Relaxed point defects in Ag3Ge5P6 (I-43m)

Each is one defect in a periodic cell, named by the atoms that it adds and removes. Nearby atoms may have rearranged, and its site needn't be the most stable one. Unless it was free, the lattice is the bulk crystal's, which may come from another functional.

One interstitial Se atom (Ag12Ge20P24Se, charge -2), loosely relaxed in r2SCAN:
57
Lattice="0 0 -10.36 0 10.36 0 10.36 0 0" pbc="T T T"
Ge 5.148 7.837 -10.356
Ag 2.01 0.087 -10.331
Ge 5.163 2.65 -10.321
Ge 2.615 5.192 -10.316
Se 9.196 9.241 -9.191
P 6.596 1.429 -8.982
P 8.988 3.735 -9.033
P 1.404 6.624 -8.972
P 3.694 9.038 -9.019
P 3.882 3.913 -8.873
P 6.341 6.38 -8.944
Ge 2.26 2.279 -8.088
Ag 0.436 0.527 -8.044
Ge 7.831 7.861 -7.914
Ge 5.154 0.032 -7.793
Ge 10.35 5.183 -7.803
Ge 7.365 3.08 -7.299
Ge 3.019 7.426 -7.28
Ag 5.199 5.156 -7.104
P 8.975 1.397 -6.573
P 1.33 9.037 -6.585
P 3.859 1.433 -6.466
P 1.391 3.893 -6.475
P 8.924 6.417 -6.408
P 6.4 8.969 -6.409
Ge 2.576 0.012 -5.172
Ge 10.333 2.623 -5.164
Ag 5.171 3.136 -5.179
Ag 3.093 5.24 -5.239
Ag 5.134 7.203 -5.089
Ge 10.318 7.843 -5.144
Ge 7.822 10.359 -5.134
Ag 7.141 5.241 -5.001
P 6.496 1.469 -3.871
P 1.424 6.522 -3.877
P 3.829 8.967 -3.853
P 8.93 3.879 -3.846
P 1.347 1.384 -3.736
P 9.001 9.016 -3.638
Ag 4.988 5.072 -3.146
Ge 7.403 7.395 -3.112
Ge 2.976 3.008 -2.882
Ge 5.158 0.028 -2.603
Ge 10.351 5.199 -2.591
Ge 8.066 2.309 -2.206
Ge 2.247 8.106 -2.225
Ag 0.087 0.028 -2.057
P 6.445 3.91 -1.423
P 3.857 6.496 -1.414
P 8.991 6.638 -1.425
P 6.579 9.007 -1.44
P 3.748 1.322 -1.269
P 1.291 3.779 -1.271
Ag 8.009 0.446 -0.501
Ag 0.454 8.058 -0.445
Ag 10.309 2.052 -0.06
Ge 7.8 5.193 -0.007

One interstitial Se atom (Ag12Ge20P24Se), relaxed in r2SCAN:
57
Lattice="0 0 -10.36 0 10.36 0 10.36 0 0" pbc="T T T"
Ag 10.322 7.735 -10.357
Ag 7.804 10.34 -10.344
Ag 0.264 2.425 -10.085
Ag 2.427 0.441 -9.941
P 8.974 3.77 -9.005
P 3.758 9 -9.024
P 6.556 1.421 -8.936
P 3.907 3.904 -8.941
P 1.427 6.548 -8.932
P 6.498 6.509 -8.934
Ge 8.161 8.152 -8.244
Ge 2.341 2.312 -8.028
Ag 0.359 0.395 -7.929
Ge 10.35 5.169 -7.765
Ge 5.176 10.344 -7.767
Ge 7.35 3.058 -7.302
Ge 3.055 7.378 -7.308
Ag 5.198 5.184 -7.198
P 8.979 1.354 -6.595
P 8.896 6.479 -6.552
P 6.485 8.889 -6.555
P 1.339 8.995 -6.601
P 1.421 3.896 -6.46
P 3.918 1.412 -6.442
Ge 10.348 2.59 -5.187
Ag 5.192 3.16 -5.16
Ag 3.161 5.192 -5.171
Ag 7.211 5.184 -5.169
Ag 5.194 7.202 -5.17
Ge 10.335 7.717 -5.231
Ge 2.596 10.343 -5.186
Ge 7.714 10.334 -5.229
P 8.898 3.803 -3.875
P 1.427 6.51 -3.857
P 3.81 8.888 -3.876
P 8.937 8.939 -3.865
P 1.426 1.422 -3.809
P 6.506 1.423 -3.849
Ag 5.19 5.188 -3.152
Ge 3.061 3.051 -2.999
Ge 7.3 7.32 -3.049
Ge 10.336 5.135 -2.65
Ge 5.131 10.333 -2.64
Ag 10.358 10.341 -2.589
Ge 8.163 2.115 -2.198
Ge 2.115 8.159 -2.199
P 6.483 3.802 -1.466
P 3.808 6.482 -1.467
P 3.761 1.344 -1.37
P 1.352 3.768 -1.382
P 8.927 6.491 -1.431
P 6.502 8.949 -1.411
Se 10.308 10.232 -0.088
Ge 5.174 2.589 -0.014
Ge 7.706 5.134 -0.026
Ge 2.596 5.172 -0.011
Ge 5.128 7.721 -0.026

One interstitial Se atom (Ag12Ge20P24Se, charge +2), loosely relaxed in r2SCAN:
57
Lattice="0 0 -10.36 0 10.36 0 10.36 0 0" pbc="T T T"
Ge 5.163 2.582 -10.336
Ge 2.58 5.163 -10.337
Se 9.229 9.236 -9.17
P 9.031 3.733 -9.055
P 3.736 9.03 -9.055
P 6.606 1.405 -8.98
P 6.415 6.412 -8.955
P 1.406 6.607 -8.977
P 3.836 3.837 -8.92
Ag 0.529 0.523 -8.148
Ge 2.266 2.264 -8.002
Ge 7.872 7.867 -7.857
Ge 5.165 0.016 -7.818
Ge 0.018 5.163 -7.82
Ge 7.395 3.037 -7.336
Ge 3.04 7.396 -7.336
Ag 5.132 5.139 -7.183
P 9.037 1.342 -6.597
P 1.344 9.036 -6.596
P 3.872 1.396 -6.461
P 1.398 3.871 -6.462
P 8.959 6.384 -6.41
P 6.386 8.954 -6.412
Ge 7.787 0.007 -5.184
Ag 5.145 3.114 -5.154
Ag 3.112 5.146 -5.152
Ge 0.008 7.788 -5.181
Ge 10.342 2.567 -5.14
Ag 7.149 5.133 -5.142
Ag 5.132 7.151 -5.14
Ge 2.568 10.34 -5.139
P 6.493 1.431 -3.855
P 1.429 6.493 -3.851
P 8.917 3.829 -3.83
P 3.827 8.913 -3.828
P 9.012 9.013 -3.769
P 1.385 1.384 -3.711
Ag 5.132 5.132 -3.145
Ge 3.033 3.03 -2.967
Ge 7.359 7.361 -3.012
Ge 10.345 5.155 -2.586
Ge 5.154 10.345 -2.591
Ag 0.014 0.009 -2.155
Ge 8.071 2.255 -2.232
Ge 2.251 8.068 -2.227
P 6.458 3.867 -1.421
P 3.866 6.456 -1.421
P 9.008 6.582 -1.377
P 6.577 9.009 -1.378
P 3.757 1.342 -1.342
P 1.343 3.754 -1.342
Ag 8.085 0.449 -0.469
Ag 0.45 8.092 -0.455
Ag 2.116 0.012 -0.085
Ag 0.005 2.111 -0.09
Ge 7.791 5.162 -0.022
Ge 5.163 7.786 -0.021

One interstitial Se atom (Ag12Ge20P24Se, charge -1, atomic moments summing to 0.5 μB), loosely relaxed in r2SCAN:
57
Lattice="0 0 -10.36 0 10.36 0 10.36 0 0" pbc="T T T"
Ag 2.007 0.084 -10.345
Ge 5.165 2.649 -10.32
Ge 2.615 5.198 -10.317
Se 9.19 9.233 -9.179
P 6.597 1.431 -8.978
P 9.005 3.742 -9.047
P 1.406 6.628 -8.967
P 3.705 9.052 -9.038
P 3.885 3.917 -8.883
P 6.348 6.393 -8.948
Ag 0.436 0.523 -8.057
Ge 2.258 2.279 -8.085
Ge 7.831 7.865 -7.901
Ge 5.154 0.038 -7.793
Ge 10.356 5.186 -7.801
Ge 7.365 3.079 -7.32
Ge 3.03 7.426 -7.303
Ag 5.198 5.157 -7.105
P 8.989 1.393 -6.579
P 1.335 9.05 -6.59
P 3.859 1.431 -6.464
P 1.388 3.891 -6.475
P 8.927 6.416 -6.404
P 6.388 8.965 -6.403
Ge 2.574 0.019 -5.162
Ge 7.799 0.014 -5.151
Ge 10.338 2.616 -5.157
Ag 5.17 3.129 -5.177
Ag 3.09 5.222 -5.228
Ge 10.335 7.835 -5.161
Ag 5.13 7.191 -5.082
Ag 7.142 5.24 -4.999
P 6.491 1.464 -3.857
P 1.421 6.52 -3.871
P 8.931 3.871 -3.836
P 3.821 8.964 -3.842
P 1.355 1.393 -3.728
P 9.016 9.045 -3.69
Ag 4.993 5.066 -3.152
Ge 7.397 7.408 -3.064
Ge 2.986 3.014 -2.886
Ge 5.143 0.029 -2.592
Ge 10.355 5.188 -2.582
Ge 8.071 2.303 -2.209
Ge 2.238 8.106 -2.226
Ag 0.072 0.031 -2.067
P 6.439 3.906 -1.436
P 3.854 6.488 -1.432
P 8.998 6.616 -1.39
P 6.565 9.021 -1.408
P 3.743 1.331 -1.266
P 1.3 3.777 -1.269
Ag 8.019 0.448 -0.487
Ag 0.447 8.062 -0.442
Ag 10.319 2.049 -0.065
Ge 7.774 5.186 -0.013
Ge 5.14 7.817 -0.012

One interstitial Se atom (Ag12Ge20P24Se, charge +1, atomic moments summing to 0.7 μB), relaxed in r2SCAN:
57
Lattice="0 0 -10.36 0 10.36 0 10.36 0 0" pbc="T T T"
Ag 7.777 0.025 -10.321
Ag 0.009 7.733 -10.317
Ag 0.273 2.404 -10.08
Ag 2.403 0.397 -9.98
P 8.972 3.762 -9
P 3.755 8.988 -9.014
P 6.532 1.437 -8.92
P 3.891 3.887 -8.941
P 1.445 6.528 -8.916
P 6.501 6.505 -8.93
Ge 8.157 8.147 -8.23
Ag 0.344 0.371 -7.962
Ge 2.313 2.299 -8.045
Ge 10.345 5.166 -7.757
Ge 5.169 10.339 -7.757
Ge 7.348 3.062 -7.294
Ge 3.064 7.368 -7.298
Ag 5.191 5.183 -7.211
P 8.976 1.356 -6.6
P 1.346 8.987 -6.608
P 3.898 1.412 -6.461
P 1.416 3.887 -6.468
P 8.894 6.481 -6.544
P 6.488 8.887 -6.548
Ge 10.343 2.598 -5.19
Ag 5.188 3.147 -5.166
Ag 3.147 5.189 -5.173
Ag 7.209 5.176 -5.18
Ag 5.182 7.207 -5.181
Ge 10.341 7.718 -5.231
Ge 2.602 10.338 -5.192
Ge 7.713 10.339 -5.229
P 6.506 1.427 -3.854
P 8.896 3.813 -3.875
P 1.426 6.506 -3.859
P 3.813 8.887 -3.874
P 8.957 8.959 -3.855
P 1.444 1.44 -3.828
Ag 5.18 5.18 -3.151
Ge 3.071 3.061 -3.004
Ge 7.35 7.359 -3
Ag 0.027 0.032 -2.604
Ge 10.344 5.132 -2.648
Ge 5.131 10.339 -2.647
Ge 8.157 2.129 -2.208
Ge 2.125 8.153 -2.206
P 6.487 3.81 -1.47
P 3.812 6.484 -1.469
P 3.761 1.35 -1.378
P 1.359 3.76 -1.384
P 8.953 6.497 -1.403
P 6.503 8.964 -1.393
Se 10.255 10.206 -0.129
Ge 5.17 2.6 -0.019
Ge 7.707 5.131 -0.017
Ge 2.604 5.165 -0.016
Ge 5.128 7.713 -0.018
